Relaxed point defects in IrPS (P213)

Each is one defect in a periodic cell, named by the atoms that it adds and removes. Nearby atoms may have rearranged, and its site needn't be the most stable one. Unless it was free, the lattice is the bulk crystal's, which may come from another functional.

Si in place of one P atom (Ir36P35S36Si, charge -1), loosely relaxed in r2SCAN+rVV10:
108
Lattice="0 -5.6541 -11.3082 -11.3082 0 5.6541 -5.6541 11.3082 0" pbc="T T T"
P -3.463 -3.453 -9.103
S -5.037 -0.622 -9.107
P -3.453 2.194 -9.104
S -5.019 5.035 -9.098
Ir -5.629 -2.862 -8.461
Ir -2.807 0.028 -8.514
Ir -8.446 5.688 -8.511
Ir -5.621 2.796 -8.448
P -6.288 -5.023 -7.851
S -7.851 -2.196 -7.9
P -6.288 0.629 -7.853
S -7.858 3.451 -7.861
P -6.278 6.295 -7.851
S -2.244 -2.197 -7.849
S -9.097 -5.02 -6.273
P -10.665 -2.203 -6.281
P -5.032 -2.206 -6.286
S -9.099 0.623 -6.278
S -3.45 0.618 -6.274
P -10.678 3.458 -6.284
P -5.018 3.453 -6.286
S -9.101 6.279 -6.276
Ir -11.342 -0.036 -5.687
Ir -5.691 -0.037 -5.691
Ir -11.341 5.622 -5.688
Ir -5.684 5.62 -5.688
Ir -8.507 -2.785 -5.646
Ir -2.869 -2.795 -5.617
Ir -2.858 2.848 -5.614
Ir -14.165 2.862 -5.616
Ir -8.514 2.865 -5.622
S -11.927 -3.445 -5.017
S -6.291 -3.445 -5.028
P -13.506 -0.632 -5.018
P -7.857 -0.639 -5.021
P -2.199 -0.632 -5.021
S -11.927 2.205 -5.029
S -6.275 2.205 -5.032
P -13.507 5.031 -5.009
P -7.848 5.029 -5.025
S -6.274 7.862 -5.029
Si -9.12 -3.465 -3.463
S -5.032 -0.617 -3.451
P -9.114 2.198 -3.462
P -3.458 2.201 -3.451
S -5.029 5.036 -3.45
P -9.113 7.852 -3.457
S -10.686 -0.636 -3.447
S -10.686 5.034 -3.447
Ir -8.447 0.045 -2.856
Ir -2.794 0.035 -2.855
Ir -8.446 5.689 -2.862
Ir -11.301 -2.852 -2.784
Ir -11.276 2.784 -2.795
Ir -5.62 2.797 -2.794
Ir -14.093 5.662 -2.849
Ir -5.62 8.45 -2.79
Ir -11.263 8.454 -2.791
S -7.84 -2.187 -2.185
P -11.94 0.619 -2.201
P -6.287 0.632 -2.199
S -13.506 3.409 -2.189
S -7.86 3.449 -2.213
P -11.949 6.288 -2.201
P -6.283 6.284 -2.198
S -7.857 9.102 -2.205
P -10.672 -2.206 -0.641
S -9.102 0.622 -0.623
S -3.445 0.622 -0.618
P -10.68 3.451 -0.636
P -5.021 3.453 -0.633
S -14.749 6.276 -0.633
S -9.102 6.28 -0.627
S -3.444 6.275 -0.62
P -10.672 9.109 -0.633
P -5.017 9.112 -0.628
Ir -11.342 -0.039 -0.034
Ir -5.687 -0.035 -0.036
Ir -8.517 2.86 0.024
Ir -2.858 2.859 0.036
Ir -11.341 5.618 -0.037
Ir -5.687 5.619 -0.036
Ir -14.161 8.516 0.048
Ir -8.51 8.518 0.035
Ir -5.683 11.275 -0.03
P -7.852 -0.628 0.633
S -11.927 2.202 0.625
S -6.277 2.204 0.616
P -13.507 5.024 0.63
P -7.853 5.028 0.622
S -11.924 7.859 0.625
S -6.27 7.861 0.624
P -7.846 10.682 0.636
S -10.687 -0.618 2.205
P -9.11 2.204 2.19
S -10.687 5.035 2.203
P -14.766 7.852 2.199
P -9.112 7.857 2.198
S -10.688 10.69 2.204
Ir -8.45 0.035 2.796
Ir -14.101 5.687 2.798
Ir -8.45 5.69 2.783
Ir -11.277 2.797 2.86
Ir -11.276 8.45 2.861
P -11.936 0.632 3.463
S -13.511 3.447 3.453
P -11.937 6.282 3.461
S -13.515 9.103 3.454

Si in place of one P atom (Ir36P35S36Si, charge +1), loosely relaxed in r2SCAN+rVV10:
108
Lattice="0 -5.6541 -11.3082 -11.3082 0 5.6541 -5.6541 11.3082 0" pbc="T T T"
P -3.457 -3.462 -9.114
S -5.035 -0.62 -9.105
P -3.467 2.186 -9.098
S -5.038 5.034 -9.104
Ir -2.789 0.015 -8.516
Ir -8.452 5.686 -8.514
Ir -5.621 -2.859 -8.448
Ir -5.629 2.795 -8.446
P -6.287 -5.027 -7.851
S -7.841 -2.2 -7.894
P -6.284 0.633 -7.851
S -7.86 3.454 -7.863
P -6.29 6.299 -7.862
S -2.231 -2.205 -7.834
S -9.115 -5.017 -6.272
P -10.695 -2.179 -6.298
P -5.031 -2.195 -6.276
S -9.109 0.644 -6.282
S -3.444 0.619 -6.273
P -10.684 3.464 -6.285
P -5.023 3.459 -6.283
S -9.108 6.279 -6.274
Ir -8.549 -2.753 -5.657
Ir -11.347 -0.023 -5.692
Ir -5.687 -0.029 -5.686
Ir -11.352 5.626 -5.687
Ir -5.689 5.626 -5.691
Ir -2.861 -2.794 -5.615
Ir -14.171 2.858 -5.618
Ir -8.519 2.872 -5.627
Ir -2.859 2.852 -5.613
S -11.93 -3.448 -5.04
S -6.296 -3.44 -5.031
P -13.503 -0.634 -5.03
P -7.86 -0.607 -5.037
P -2.196 -0.629 -5.016
S -11.931 2.21 -5.031
S -6.279 2.212 -5.032
P -13.511 5.025 -5.019
P -7.854 5.032 -5.024
S -6.277 7.861 -5.035
S -10.687 -0.617 -3.461
P -9.108 2.205 -3.464
S -5.04 5.039 -3.453
P -9.113 7.853 -3.455
Si -9.037 -3.511 -3.428
S -5.038 -0.623 -3.446
P -3.464 2.197 -3.45
S -10.689 5.03 -3.448
Ir -2.801 0.033 -2.855
Ir -8.448 0.051 -2.863
Ir -8.452 5.69 -2.856
Ir -11.315 -2.835 -2.813
Ir -11.274 2.788 -2.796
Ir -5.624 2.799 -2.794
Ir -14.097 5.648 -2.844
Ir -11.268 8.445 -2.789
Ir -5.625 8.455 -2.794
S -7.837 -2.175 -2.196
P -11.93 0.628 -2.2
P -6.286 0.637 -2.199
S -13.509 3.401 -2.193
S -7.861 3.454 -2.209
P -11.942 6.274 -2.194
P -6.287 6.291 -2.2
S -7.861 9.106 -2.204
P -10.691 -2.191 -0.641
S -9.103 0.628 -0.624
S -3.451 0.622 -0.621
P -10.682 3.457 -0.632
P -5.023 3.459 -0.632
S -14.756 6.271 -0.624
S -9.109 6.28 -0.621
S -3.448 6.275 -0.62
P -10.68 9.109 -0.629
P -5.025 9.113 -0.629
Ir -11.342 -0.032 -0.034
Ir -5.689 -0.033 -0.035
Ir -8.517 2.868 0.032
Ir -2.857 2.857 0.033
Ir -11.344 5.62 -0.032
Ir -5.686 5.624 -0.033
Ir -14.18 8.518 0.035
Ir -8.517 8.512 0.032
Ir -5.688 11.278 -0.033
P -7.855 -0.628 0.629
S -11.93 2.202 0.621
S -6.274 2.205 0.619
P -13.509 5.022 0.631
P -7.852 5.032 0.623
S -11.938 7.859 0.624
S -6.277 7.861 0.621
P -7.855 10.678 0.629
S -10.694 -0.614 2.204
P -9.114 2.193 2.197
S -10.691 5.038 2.203
P -14.769 7.85 2.202
P -9.113 7.859 2.189
S -10.691 10.686 2.204
Ir -8.454 0.035 2.792
Ir -14.109 5.685 2.795
Ir -8.45 5.691 2.797
Ir -11.282 2.801 2.853
Ir -11.283 8.449 2.862
S -13.522 3.45 3.449
S -13.521 9.108 3.448
P -11.945 0.636 3.457
P -11.945 6.285 3.457

Si in place of one P atom (Ir36P35S36Si, atomic moments summing to 0.8 μB), relaxed in r2SCAN+rVV10:
108
Lattice="0 -5.6541 -11.3082 -11.3082 0 5.6541 -5.6541 11.3082 0" pbc="T T T"
P -3.461 -3.455 -9.11
S -5.035 -0.62 -9.104
P -3.459 2.192 -9.102
S -5.025 5.035 -9.103
Ir -2.797 0.023 -8.515
Ir -8.447 5.689 -8.513
Ir -5.627 -2.86 -8.45
Ir -5.623 2.795 -8.447
S -7.848 -2.199 -7.891
S -7.856 3.454 -7.861
P -6.281 6.298 -7.858
P -6.287 -5.027 -7.849
S -2.236 -2.202 -7.841
P -6.284 0.63 -7.848
S -9.104 -5.02 -6.273
P -10.681 -2.189 -6.293
P -5.03 -2.201 -6.278
S -9.104 0.635 -6.279
S -3.445 0.618 -6.273
P -10.678 3.461 -6.284
P -5.018 3.455 -6.285
S -9.102 6.279 -6.275
Ir -8.527 -2.766 -5.651
Ir -11.343 -0.027 -5.69
Ir -5.686 -0.032 -5.686
Ir -11.344 5.624 -5.688
Ir -5.684 5.624 -5.691
Ir -2.863 -2.794 -5.617
Ir -2.856 2.85 -5.613
Ir -14.166 2.861 -5.618
Ir -8.514 2.869 -5.623
S -11.929 -3.443 -5.033
S -6.292 -3.442 -5.026
P -13.503 -0.631 -5.024
P -7.856 -0.619 -5.03
P -2.195 -0.63 -5.018
S -11.928 2.209 -5.029
S -6.275 2.21 -5.031
P -13.505 5.028 -5.017
P -7.848 5.032 -5.024
S -6.273 7.863 -5.034
S -10.685 -0.621 -3.456
P -9.109 2.201 -3.461
P -3.46 2.199 -3.451
S -5.032 5.037 -3.452
P -9.109 7.852 -3.457
Si -9.092 -3.496 -3.413
S -5.032 -0.619 -3.447
S -10.683 5.034 -3.448
Ir -8.446 0.047 -2.859
Ir -2.796 0.034 -2.854
Ir -8.446 5.69 -2.857
Ir -11.303 -2.838 -2.805
Ir -11.273 2.787 -2.795
Ir -5.62 2.797 -2.792
Ir -14.088 5.654 -2.85
Ir -11.261 8.45 -2.789
Ir -5.621 8.453 -2.794
S -7.834 -2.182 -2.189
P -11.935 0.624 -2.2
P -6.285 0.633 -2.197
S -13.506 3.404 -2.189
S -7.859 3.451 -2.21
P -11.94 6.28 -2.196
P -6.282 6.287 -2.197
S -7.856 9.103 -2.204
P -10.678 -2.198 -0.644
S -9.1 0.625 -0.623
S -3.447 0.623 -0.62
P -10.679 3.455 -0.633
P -5.022 3.456 -0.631
S -14.748 6.272 -0.628
S -9.103 6.28 -0.623
S -3.445 6.276 -0.62
P -10.673 9.11 -0.63
P -5.02 9.112 -0.631
Ir -11.34 -0.035 -0.035
Ir -5.687 -0.034 -0.035
Ir -8.514 2.864 0.031
Ir -2.858 2.86 0.034
Ir -11.339 5.62 -0.033
Ir -5.685 5.622 -0.033
Ir -14.167 8.517 0.043
Ir -8.511 8.514 0.034
Ir -5.684 11.277 -0.032
P -7.851 -0.628 0.632
S -11.927 2.202 0.624
S -6.274 2.205 0.62
P -13.504 5.022 0.631
P -7.85 5.03 0.624
S -11.928 7.86 0.625
S -6.271 7.861 0.623
P -7.849 10.681 0.631
S -10.689 -0.616 2.204
P -9.114 2.197 2.196
S -10.688 5.037 2.204
P -14.767 7.852 2.201
P -9.111 7.859 2.194
S -10.687 10.689 2.204
Ir -8.451 0.035 2.795
Ir -14.104 5.686 2.797
Ir -8.448 5.692 2.793
Ir -11.279 2.798 2.856
Ir -11.277 8.451 2.862
P -11.94 0.633 3.46
S -13.515 3.448 3.451
P -11.94 6.285 3.458
S -13.516 9.105 3.45
